Relaxed structures from a DFT study of an O vacancy in amorphous In-Ga-Zn oxide (In:Ga:Zn = 3:1:1)

They can include metastable forms and reference structures, such as a clean host or a free molecule. Learned potentials proposed many of the starting structures, and made any amorphous part.

A periodic cell (Ga14In42O97Zn14, charge +2), relaxed in r2SCAN:
167
Lattice="12.9744 0 0 0 12.9744 0 0 0 12.9744" pbc="T T T"
O 2.971 7.873 0.152
O 1.587 0.824 0.303
In 1.06 6.878 0.482
O 4.58 0.354 0.598
In 3.343 1.965 0.559
O 11.874 2.436 0.633
O 10.101 4.269 0.554
O 8.027 1.603 0.692
O 5.131 3.254 0.683
In 10.507 11.747 0.798
O 0.316 4.989 1.041
O 5.922 7.459 1.131
O 12.417 10.708 1.119
Zn 5.12 5.334 1.226
In 9.927 2.239 1.338
In 1.037 12.108 1.264
In 6.261 9.628 1.405
O 11.78 7.356 1.509
O 2.494 10.724 1.491
Zn 9.028 5.518 1.58
In 6.944 2.982 1.83
O 7.037 5.071 1.754
O 3.456 5.697 2.093
Zn 3.56 7.623 2.073
O 9.527 10.493 2.15
O 10.304 0.302 2.261
O 6.78 11.572 2.285
O 1.379 7.747 2.412
In 5.311 12.928 2.419
O 2.846 2.262 2.518
In 12.71 9.082 2.506
Zn 12.222 5.69 2.552
O 4.402 9.254 2.699
O 8.849 3.095 2.926
Zn 6.949 6.872 2.854
O 8.996 6.746 3.039
O 5.97 1.733 3.211
In 2.634 4.16 3.209
O 7.136 8.917 3.207
In 8.612 12.059 3.245
O 0.515 12.848 3.165
Ga 3.103 10.489 3.275
O 3.616 12.333 3.509
In 9.238 8.914 3.569
Zn 11.649 0.401 3.667
O 0.857 5.088 3.789
O 11.184 4.76 3.875
O 1.293 10.07 3.872
In 2.134 0.943 3.986
O 11.359 8.71 4.017
Zn 1.485 6.836 4.141
O 4.385 4.089 4.443
Zn 5.411 8.803 4.379
O 6.055 6.864 4.643
O 8.581 0.547 4.747
Ga 5.232 2.487 4.685
In 9.806 5.966 4.822
O 11.421 1.929 4.937
In 9.288 2.537 4.864
O 1.558 2.751 4.911
In 12.664 3.686 4.902
O 3.223 7.309 4.886
O 8.985 10.673 4.86
Ga 0.401 11.346 4.92
O 11.629 11.849 4.876
O 3.795 10.191 5.161
O 3.9 1.409 5.39
Zn 4.252 12.39 5.435
O 9.116 7.843 5.522
In 4.471 5.814 5.595
O 1.596 12.545 5.646
O 8.712 4.445 5.758
O 6.596 2.576 5.927
O 0.617 7.31 5.896
In 2.175 8.907 5.851
Zn 7.423 10.636 5.908
In 11.698 8.374 6
O 6.067 12.039 5.959
O 6.266 9.139 6.29
In 7.3 7.327 6.355
O 0.4 10.024 6.353
In 10.282 11.445 6.399
In 7.467 0.617 6.546
O 11.118 6.373 6.571
In 2.767 2.676 6.673
Ga 7.22 4.105 6.758
O 12.512 3.654 7.024
O 3.161 4.698 6.975
O 6.064 5.567 7.038
Zn 0.037 5.817 7.004
In 11.635 1.549 7.078
O 9.42 1.888 7.051
In 4.804 10.32 7.199
O 8.431 11.762 7.336
O 3.745 12.194 7.441
Ga 1.938 12.657 7.442
O 10.88 9.659 7.454
O 3.254 9.028 7.621
O 1.51 1.44 7.757
O 11.603 12.509 7.759
O 8.109 6.817 8.23
In 12.79 10.333 8.349
In 10.102 6.28 8.395
O 6.638 0.922 8.485
O 4.124 1.991 8.628
O 7.369 3.647 8.554
Ga 3.3 4.98 8.778
O 1.4 11.592 8.846
O 12.878 5.734 8.882
O 5.783 10.82 9.03
In 9.251 2.524 9.104
In 4.877 12.915 9.086
O 11.463 1.913 9.194
Ga 5.823 2.691 9.172
In 12.406 3.779 9.249
Ga 2.575 8.472 9.186
In 6.589 5.844 9.332
O 3.206 6.71 9.34
O 0.763 8.648 9.274
Zn 10.078 9.37 9.302
In 7.763 11.891 9.309
O 10.278 4.474 9.396
O 1.913 3.894 9.458
Zn 2.367 1.96 9.569
O 4.927 4.476 9.579
O 10.809 7.679 9.712
O 9.141 0.401 9.874
In 11.151 12.835 9.929
O 11.549 10.724 10.004
O 8.487 10.077 10.081
In 12.745 7.091 10.395
O 1.028 0.893 10.47
O 5.86 7.538 10.584
Ga 1.844 12.225 10.553
O 3.531 9.096 10.661
O 3.635 12.538 10.685
In 5.795 9.615 10.78
O 6.543 12.573 10.937
O 6.052 2.417 10.992
O 7.608 5.456 11.079
O 9.119 2.733 11.183
Ga 1.732 4.252 11.299
O 0.001 3.529 11.41
In 3.805 6.959 11.381
In 9.492 4.808 11.489
O 1.692 6.041 11.561
In 7.883 1.064 11.681
O 3.134 3.174 11.812
Ga 5.037 3.722 11.793
O 11.46 5.864 11.857
Ga 8.808 10.148 11.931
In 12.358 10.227 11.892
O 1.348 11.044 11.874
O 11.766 12.615 12.034
Zn 5.04 12.319 12.094
In 12.932 1.429 12.173
O 4.999 5.513 12.223
O 12.878 8.206 12.177
In 7.065 6.995 12.397
O 7.308 9.219 12.441
O 10.433 9.334 12.391
O 8.962 11.905 12.42
In 2.971 9.89 12.617
O 4.999 10.409 12.643
O 9.118 6.761 12.946
Ga 10.836 7.502 12.858
Ga 11.972 4.269 12.972

A periodic cell (Ga14In42O97Zn14, charge +2), relaxed in HSE06:
167
Lattice="12.9744 0 0 0 12.9744 0 0 0 12.9744" pbc="T T T"
O 2.935 7.877 0.16
O 1.556 0.816 0.337
O 10.091 4.274 0.538
In 1.014 6.897 0.458
O 4.559 0.347 0.604
In 3.321 1.948 0.579
O 11.845 2.433 0.586
O 8.035 1.641 0.673
O 5.121 3.243 0.715
In 10.507 11.733 0.82
O 0.288 5.008 1.019
O 5.986 7.465 1.093
O 12.42 10.711 1.123
Zn 5.157 5.377 1.207
In 9.927 2.239 1.336
In 1.033 12.104 1.298
In 6.254 9.623 1.397
O 11.793 7.38 1.49
O 2.489 10.729 1.493
Zn 9.013 5.54 1.559
In 6.944 2.981 1.834
O 7.043 5.056 1.787
O 3.512 5.704 2.129
Zn 3.474 7.626 2.103
O 9.54 10.496 2.183
O 10.307 0.298 2.259
O 6.776 11.574 2.282
O 1.343 7.716 2.42
In 5.311 12.924 2.41
O 2.818 2.262 2.523
Zn 12.233 5.694 2.546
In 12.702 9.082 2.519
O 4.388 9.242 2.687
O 8.856 3.068 2.923
Zn 6.962 6.882 2.855
O 9.007 6.75 3.046
O 5.959 1.729 3.2
In 2.664 4.163 3.185
O 7.134 8.929 3.195
O 0.523 12.852 3.181
Ga 3.102 10.486 3.277
In 8.604 12.042 3.258
O 3.632 12.327 3.513
In 9.229 8.911 3.586
Zn 11.644 0.388 3.682
O 0.887 5.042 3.78
O 11.217 4.807 3.907
O 1.286 10.072 3.858
In 2.139 0.937 3.995
O 11.352 8.709 4.025
Zn 1.455 6.803 4.167
Zn 5.412 8.818 4.37
O 4.368 4.062 4.461
O 6.026 6.883 4.631
O 8.559 0.538 4.745
Ga 5.236 2.471 4.684
In 9.793 5.96 4.827
O 11.39 1.939 4.934
In 9.26 2.521 4.856
O 1.53 2.71 4.929
In 12.664 3.67 4.895
O 3.19 7.278 4.912
O 8.989 10.67 4.875
Ga 0.418 11.34 4.932
O 11.649 11.841 4.896
O 3.793 10.165 5.158
O 3.902 1.406 5.394
Zn 4.253 12.381 5.444
O 9.078 7.82 5.517
In 4.47 5.798 5.574
O 1.623 12.53 5.647
O 8.704 4.43 5.738
O 6.607 2.559 5.913
O 0.595 7.304 5.908
In 2.19 8.885 5.865
Zn 7.436 10.634 5.945
In 11.705 8.37 5.996
O 6.067 12.029 5.975
In 7.266 7.318 6.34
O 6.266 9.14 6.304
O 0.437 10.012 6.356
In 10.293 11.443 6.404
In 7.462 0.603 6.55
In 2.762 2.686 6.647
O 11.084 6.397 6.596
Ga 7.219 4.09 6.752
O 12.484 3.649 7.013
O 3.177 4.683 6.976
O 6.066 5.55 6.993
Zn 12.962 5.816 7.024
In 11.57 1.576 7.07
O 9.394 1.901 7.051
In 4.81 10.31 7.212
O 8.447 11.77 7.344
O 10.921 9.669 7.435
O 3.756 12.171 7.449
Ga 1.958 12.661 7.441
O 3.262 9.023 7.633
O 11.569 12.553 7.745
O 1.576 1.442 7.764
O 8.062 6.81 8.215
In 12.835 10.299 8.347
In 10.04 6.286 8.393
O 6.654 0.892 8.489
O 7.369 3.631 8.543
O 4.165 1.972 8.66
Ga 3.316 4.976 8.774
O 1.387 11.611 8.838
O 12.927 5.704 8.904
O 5.788 10.813 9.047
In 9.241 2.526 9.099
In 4.883 12.915 9.077
O 11.455 1.923 9.187
Ga 5.829 2.704 9.195
Ga 2.593 8.444 9.194
In 12.38 3.781 9.25
In 6.572 5.855 9.345
O 0.781 8.618 9.261
Zn 10.117 9.393 9.293
In 7.763 11.914 9.311
O 10.27 4.484 9.376
O 3.226 6.696 9.361
O 1.955 3.892 9.476
O 4.953 4.489 9.54
Zn 2.391 1.965 9.566
O 10.808 7.675 9.668
O 9.154 0.409 9.881
In 11.151 12.83 9.903
O 11.595 10.729 9.978
O 8.547 10.134 10.066
In 12.72 7.087 10.371
O 1.073 0.895 10.497
Ga 1.856 12.216 10.549
O 5.853 7.551 10.597
O 3.525 9.074 10.68
O 3.652 12.494 10.664
In 5.748 9.619 10.785
O 6.055 2.442 11.009
O 7.667 5.542 11.047
O 6.568 12.589 10.954
O 9.091 2.754 11.155
Ga 1.731 4.253 11.299
O 0.003 3.525 11.398
In 3.796 6.947 11.408
In 9.496 4.802 11.479
O 1.695 6.037 11.577
In 7.896 1.076 11.68
Ga 5.018 3.696 11.845
O 11.44 5.863 11.839
O 3.12 3.176 11.859
Ga 8.813 10.191 11.911
In 12.358 10.252 11.885
O 1.356 11.021 11.854
O 11.774 12.608 11.998
O 12.837 8.207 12.142
Zn 5.045 12.327 12.09
In 12.935 1.414 12.166
O 4.995 5.495 12.205
In 7.118 7.066 12.36
O 7.304 9.271 12.407
O 10.436 9.369 12.379
O 8.98 11.926 12.451
In 2.965 9.888 12.629
O 4.983 10.408 12.647
Ga 10.844 7.531 12.845
Ga 11.96 4.267 12.95
O 9.132 6.808 12.963

A periodic cell (Ga14In42O97Zn14, charge +2), relaxed in r2SCAN:
167
Lattice="12.9744 0 0 0 12.9744 0 0 0 12.9744" pbc="T T T"
Ga 11.928 4.27 0.014
O 3.013 7.855 0.138
O 1.571 0.784 0.268
In 3.328 1.919 0.543
O 10.05 4.226 0.54
In 1.136 6.84 0.497
O 4.56 0.307 0.605
O 5.128 3.19 0.645
O 8.034 1.594 0.656
O 11.877 2.443 0.674
In 10.472 11.742 0.787
O 0.274 5 1.043
O 12.368 10.687 1.088
Zn 5.059 5.174 1.244
O 5.847 7.429 1.179
In 1.002 12.074 1.239
In 9.926 2.211 1.363
In 6.271 9.621 1.405
O 11.621 7.342 1.54
O 2.47 10.701 1.472
Zn 8.98 5.455 1.601
In 6.944 2.919 1.849
O 6.978 5.013 1.781
Zn 3.818 7.565 1.939
O 3.385 5.673 2.035
O 9.523 10.461 2.153
O 10.304 0.277 2.272
O 6.781 11.556 2.272
O 1.265 7.733 2.392
In 5.285 12.879 2.427
O 2.796 2.251 2.489
In 12.618 9.049 2.472
Zn 12.197 5.719 2.558
O 4.403 9.256 2.695
Zn 6.921 6.833 2.872
O 8.845 3.024 2.97
O 8.95 6.696 3.049
O 0.484 12.823 3.138
O 5.91 1.705 3.206
In 2.57 4.146 3.19
O 7.122 8.887 3.204
Ga 3.06 10.446 3.257
In 8.611 12.018 3.258
O 3.578 12.301 3.5
In 9.214 8.879 3.586
Zn 11.638 0.396 3.694
O 0.83 5.101 3.8
O 11.153 4.733 3.859
O 1.258 10.038 3.86
In 2.098 0.918 3.958
O 11.324 8.704 4.037
Zn 1.499 6.856 4.098
O 4.326 4.08 4.406
Zn 5.38 8.782 4.384
O 6.017 6.842 4.643
O 8.545 0.501 4.741
Ga 5.161 2.473 4.669
In 9.778 5.932 4.83
In 9.315 2.472 4.931
O 1.507 2.717 4.899
In 12.634 3.705 4.906
O 3.215 7.3 4.892
O 8.971 10.641 4.878
Ga 0.365 11.299 4.908
O 11.604 11.836 4.887
O 11.47 1.884 5.053
O 3.763 10.176 5.158
O 3.834 1.381 5.375
Zn 4.224 12.362 5.417
O 9.082 7.803 5.532
In 4.434 5.784 5.593
O 1.538 12.523 5.635
O 8.684 4.414 5.76
O 6.481 2.56 5.941
O 0.609 7.3 5.891
In 2.148 8.888 5.854
Zn 7.407 10.617 5.922
In 11.689 8.362 6.014
O 6.031 12.01 5.969
O 6.242 9.116 6.287
In 7.263 7.295 6.358
O 0.376 10.01 6.366
In 10.25 11.477 6.413
In 7.418 0.611 6.553
O 11.115 6.351 6.564
In 2.706 2.646 6.669
Ga 7.186 4.062 6.742
O 9.205 1.852 7.028
O 12.633 3.701 7.035
O 3.12 4.664 6.967
O 6.029 5.54 7.031
Zn 0.059 5.812 7.018
In 12.109 1.47 7.12
In 4.783 10.301 7.192
O 8.394 11.739 7.355
O 3.712 12.182 7.43
Ga 1.91 12.584 7.426
O 10.841 9.661 7.452
O 3.217 9.034 7.627
O 1.347 1.377 7.68
O 11.646 12.466 7.786
O 8.076 6.795 8.236
In 10.08 6.29 8.377
In 12.737 10.345 8.358
O 6.54 0.916 8.484
O 4.007 1.967 8.581
O 7.297 3.642 8.551
Ga 3.237 4.961 8.769
O 12.837 5.763 8.906
O 1.387 11.566 8.862
In 9.244 2.497 9.02
O 5.742 10.801 9.039
O 11.458 1.914 9.112
Ga 5.754 2.657 9.127
In 4.827 12.876 9.098
Ga 2.523 8.472 9.182
In 12.339 3.816 9.264
In 6.565 5.779 9.311
O 3.148 6.697 9.309
O 0.713 8.657 9.283
Zn 10.031 9.365 9.29
In 7.737 11.854 9.331
O 1.85 3.87 9.45
O 10.23 4.473 9.371
Zn 2.321 1.948 9.591
O 4.855 4.442 9.588
O 10.768 7.679 9.711
O 9.107 0.382 9.853
In 11.115 12.835 9.941
O 11.499 10.712 10.034
O 8.413 10.011 10.087
In 12.694 7.109 10.427
O 0.975 0.886 10.451
O 5.82 7.487 10.574
O 3.502 9.075 10.649
Ga 1.803 12.221 10.57
O 3.593 12.549 10.706
In 5.784 9.564 10.773
O 6.524 12.565 10.94
O 5.99 2.381 10.951
O 9.104 2.714 11.106
O 7.521 5.371 11.089
Ga 1.696 4.218 11.298
In 3.776 6.925 11.342
O 12.924 3.528 11.417
In 9.429 4.774 11.473
In 7.82 1.114 11.63
O 1.71 5.997 11.572
O 3.099 3.13 11.791
Ga 5 3.703 11.752
O 11.391 5.86 11.866
Ga 8.787 10.053 11.934
In 12.331 10.153 11.894
O 1.305 11.033 11.88
O 11.719 12.655 12.032
Zn 5.028 12.282 12.096
In 12.902 1.433 12.188
O 4.959 5.485 12.244
O 0.002 8.185 12.204
In 6.959 6.907 12.414
O 10.412 9.219 12.355
O 8.954 11.808 12.394
O 7.279 9.136 12.461
In 2.943 9.868 12.599
O 4.986 10.374 12.627
Ga 10.717 7.422 12.896
O 9.007 6.679 12.955

A periodic cell (Ga14In42O97Zn14, charge +2), relaxed in HSE06:
167
Lattice="12.9744 0 0 0 12.9744 0 0 0 12.9744" pbc="T T T"
Ga 11.915 4.278 0.005
O 8.969 6.685 0.008
O 3.009 7.859 0.149
O 1.548 0.78 0.297
O 10.04 4.228 0.52
In 1.123 6.861 0.474
O 4.545 0.294 0.607
O 8.052 1.636 0.623
In 3.317 1.898 0.558
O 11.862 2.451 0.647
O 5.132 3.165 0.657
In 10.47 11.734 0.81
O 0.24 5.038 1.025
O 12.362 10.686 1.079
Zn 5.088 5.149 1.237
O 5.879 7.433 1.166
In 0.999 12.065 1.255
In 9.935 2.208 1.359
In 6.286 9.624 1.398
O 11.573 7.376 1.527
O 2.46 10.697 1.47
Zn 8.959 5.449 1.604
O 6.977 4.978 1.829
In 6.958 2.899 1.861
Zn 3.88 7.553 1.906
O 3.44 5.67 2.065
O 9.552 10.463 2.2
O 10.312 0.277 2.272
O 6.79 11.56 2.27
O 1.158 7.678 2.4
In 5.285 12.864 2.415
O 2.783 2.25 2.493
In 12.574 9.047 2.475
Zn 12.223 5.764 2.56
O 4.406 9.261 2.683
Zn 6.932 6.837 2.881
O 8.867 2.987 2.974
O 8.95 6.689 3.063
O 0.494 12.825 3.14
O 5.901 1.69 3.192
In 2.6 4.144 3.174
O 7.128 8.898 3.193
Ga 3.055 10.436 3.254
In 8.613 12 3.281
O 3.594 12.289 3.499
In 9.205 8.875 3.615
Zn 11.644 0.39 3.708
O 0.876 5.062 3.805
O 1.251 10.032 3.846
O 11.201 4.795 3.891
In 2.104 0.908 3.959
Zn 1.49 6.839 4.112
O 11.31 8.702 4.058
O 4.315 4.053 4.423
Zn 5.382 8.805 4.38
O 5.982 6.863 4.632
O 8.542 0.487 4.749
Ga 5.165 2.452 4.664
In 9.776 5.93 4.839
In 9.313 2.451 4.938
O 1.484 2.671 4.918
In 12.646 3.704 4.904
O 3.189 7.276 4.928
O 8.972 10.639 4.906
Ga 0.381 11.288 4.913
O 11.623 11.837 4.909
O 11.466 1.894 5.072
O 3.761 10.154 5.158
O 3.835 1.372 5.372
Zn 4.228 12.346 5.42
O 9.039 7.775 5.533
In 4.427 5.768 5.577
O 1.561 12.507 5.629
O 8.688 4.4 5.745
O 6.489 2.544 5.923
O 0.597 7.303 5.904
In 2.161 8.871 5.874
In 11.71 8.37 6.02
Zn 7.421 10.621 5.977
O 6.033 12.006 5.997
In 7.222 7.289 6.341
O 6.241 9.123 6.304
O 0.407 10.009 6.371
In 10.261 11.491 6.421
In 7.416 0.606 6.564
In 2.709 2.645 6.647
O 11.093 6.385 6.592
Ga 7.188 4.046 6.725
O 9.162 1.867 7.027
O 12.626 3.716 7.03
O 3.128 4.644 6.969
O 6.026 5.52 6.984
In 12.139 1.488 7.128
Zn 0.027 5.828 7.051
In 4.785 10.291 7.209
O 10.874 9.685 7.434
O 8.413 11.757 7.38
O 3.715 12.162 7.434
Ga 1.921 12.583 7.417
O 3.222 9.033 7.644
O 1.362 1.376 7.665
O 11.638 12.498 7.788
O 8.019 6.792 8.217
In 10.005 6.297 8.357
In 12.761 10.348 8.355
O 6.533 0.911 8.49
O 7.284 3.643 8.534
O 4.017 1.957 8.576
Ga 3.233 4.959 8.765
O 12.906 5.75 8.949
O 1.38 11.59 8.858
In 9.25 2.507 9
O 11.462 1.936 9.1
Ga 5.746 2.665 9.121
O 5.743 10.801 9.06
In 4.826 12.877 9.08
Ga 2.52 8.45 9.19
In 12.319 3.836 9.267
O 10.228 4.494 9.346
In 6.543 5.77 9.304
O 3.149 6.687 9.323
O 0.712 8.649 9.254
Zn 10.058 9.392 9.273
In 7.742 11.873 9.354
O 1.874 3.861 9.467
Zn 2.321 1.948 9.569
O 4.857 4.449 9.563
O 10.752 7.677 9.648
O 9.116 0.399 9.862
In 11.109 12.838 9.937
O 11.533 10.72 10.028
O 8.451 10.043 10.071
In 12.642 7.137 10.4
O 1.006 0.892 10.473
O 5.796 7.492 10.579
Ga 1.811 12.22 10.57
O 3.484 9.057 10.663
O 3.606 12.531 10.682
In 5.734 9.558 10.774
O 5.987 2.408 10.945
O 7.564 5.447 11.046
O 6.551 12.595 10.958
O 9.073 2.75 11.06
Ga 1.697 4.208 11.302
O 12.919 3.537 11.414
In 3.77 6.905 11.359
In 9.424 4.78 11.462
In 7.795 1.18 11.605
O 1.767 5.97 11.618
O 3.095 3.125 11.831
Ga 4.979 3.685 11.782
O 11.354 5.882 11.854
Ga 8.797 10.046 11.914
In 12.336 10.152 11.892
O 1.311 11.027 11.871
O 11.718 12.678 12.007
Zn 5.034 12.287 12.084
In 12.906 1.431 12.187
O 4.985 5.473 12.236
O 0.046 8.194 12.154
O 10.42 9.193 12.313
In 6.96 6.938 12.385
O 7.27 9.154 12.436
O 8.986 11.773 12.417
In 2.937 9.864 12.605
O 4.973 10.375 12.619
Ga 10.668 7.415 12.903

A periodic cell (Ga14In42O97Zn14), relaxed in r2SCAN:
167
Lattice="12.9744 0 0 0 12.9744 0 0 0 12.9744" pbc="T T T"
Ga 10.722 7.378 0.001
Ga 11.964 4.231 0.051
O 9.014 6.639 0.072
O 3.056 7.863 0.138
O 1.577 0.762 0.365
In 3.351 1.887 0.549
O 10.072 4.197 0.571
In 1.266 6.763 0.564
O 4.634 0.315 0.663
O 8.01 1.526 0.724
O 11.902 2.418 0.723
O 5.115 3.193 0.669
In 10.497 11.737 0.8
O 0.3 4.97 1.099
O 12.366 10.65 1.124
O 5.839 7.42 1.222
In 9.912 2.196 1.34
Zn 5.011 5.158 1.275
In 0.992 12.028 1.28
In 6.275 9.607 1.453
O 2.503 10.699 1.506
Zn 8.97 5.373 1.673
O 11.534 7.359 1.671
O 6.932 5.008 1.805
In 6.89 2.898 1.861
O 3.274 5.69 1.95
Zn 3.858 7.579 1.932
O 9.499 10.459 2.139
O 10.283 0.272 2.297
O 6.757 11.553 2.295
O 1.277 7.748 2.419
O 2.833 2.245 2.491
In 12.63 9.039 2.52
In 5.29 12.902 2.527
Zn 12.204 5.751 2.585
O 4.399 9.25 2.752
O 8.8 3.099 2.9
Zn 6.909 6.809 2.904
In 2.462 4.144 3.132
O 8.923 6.672 3.088
In 8.591 12.029 3.234
O 0.428 12.752 3.209
O 5.844 1.757 3.287
O 7.116 8.868 3.25
Ga 3.063 10.46 3.309
In 9.22 8.852 3.561
O 3.564 12.32 3.555
Zn 11.608 0.434 3.705
O 11.086 4.744 3.815
In 2.075 0.904 3.936
O 0.792 5.182 3.852
O 1.244 10.078 3.919
Zn 1.588 6.881 4.122
O 11.322 8.914 4.113
O 4.249 4.141 4.356
Zn 5.322 8.708 4.436
O 8.411 0.548 4.683
Ga 5.034 2.522 4.743
O 1.328 2.712 4.669
O 6.066 6.794 4.705
In 9.174 2.495 4.844
O 8.938 10.628 4.842
In 12.52 3.762 4.923
In 9.737 5.899 4.868
O 3.281 7.355 4.934
O 11.313 1.973 5.003
Ga 0.331 11.362 4.972
O 3.741 10.196 5.2
O 11.604 12.106 5.186
O 3.667 1.493 5.449
Zn 4.131 12.477 5.52
In 4.446 5.777 5.627
O 9.133 7.809 5.553
O 1.569 12.537 5.69
O 8.641 4.365 5.784
Zn 7.318 10.619 5.821
O 0.66 7.343 5.922
In 2.122 8.954 5.878
O 5.972 12.026 5.902
O 6.43 2.561 5.973
In 11.69 8.264 6.017
O 6.222 9.095 6.298
In 7.307 7.306 6.414
O 0.31 10.036 6.399
In 7.375 0.567 6.54
O 11.17 6.23 6.54
In 10.196 11.165 6.461
In 2.218 2.849 6.564
Ga 7.141 4.05 6.794
O 0.159 3.858 6.949
In 11.386 1.095 6.961
O 9.292 1.745 7.036
O 3.188 4.647 6.995
O 6.035 5.545 7.113
Zn 0.228 5.85 7.058
In 4.765 10.303 7.205
O 8.341 11.662 7.31
O 10.838 9.452 7.544
O 3.728 12.169 7.513
Ga 1.928 12.643 7.492
O 3.19 9.039 7.657
O 1.504 1.412 7.834
O 11.445 12.224 7.94
O 8.18 6.716 8.239
In 10.214 6.206 8.417
In 12.732 10.275 8.424
O 6.637 0.809 8.512
O 7.362 3.562 8.579
Ga 3.345 4.903 8.799
O 4.188 1.819 8.937
O 12.747 5.714 8.924
O 1.338 11.575 8.887
O 11.48 1.824 8.977
O 5.776 10.741 9.043
In 9.273 2.447 9.094
In 12.472 3.669 9.131
Ga 5.873 2.553 9.24
Ga 2.545 8.421 9.209
In 4.861 12.798 9.229
In 6.637 5.769 9.35
O 3.203 6.652 9.32
In 7.75 11.82 9.308
O 10.302 4.362 9.379
O 0.731 8.586 9.358
Zn 10.044 9.251 9.418
O 1.904 3.858 9.454
Zn 2.4 1.915 9.602
O 4.937 4.402 9.664
O 10.773 7.571 9.842
O 9.118 0.335 9.888
In 11.111 12.74 10.039
O 8.424 9.989 10.134
O 11.515 10.6 10.134
O 1.068 0.871 10.543
In 12.729 7.006 10.513
O 5.883 7.461 10.601
Ga 1.807 12.168 10.604
O 3.54 9.032 10.664
In 5.83 9.542 10.803
O 3.614 12.274 10.81
O 6.516 12.513 10.96
O 6.162 2.398 11.068
O 7.595 5.346 11.118
O 9.206 2.627 11.198
Ga 1.722 4.178 11.301
O 12.953 3.492 11.417
In 3.828 6.909 11.352
In 9.493 4.713 11.493
O 1.746 5.963 11.589
In 7.877 1.015 11.696
O 3.146 3.126 11.817
Ga 5.051 3.695 11.764
O 11.409 5.811 11.946
O 1.285 10.983 11.923
Ga 8.796 10.035 11.987
In 12.358 10.03 11.965
O 11.724 12.659 12.098
In 12.938 1.416 12.228
Zn 5.073 12.226 12.195
O 5.014 5.483 12.276
O 12.969 8.07 12.319
O 10.406 9.176 12.418
O 8.959 11.808 12.411
In 6.991 6.863 12.471
O 7.307 9.1 12.517
In 2.975 9.883 12.602
O 5.025 10.316 12.682
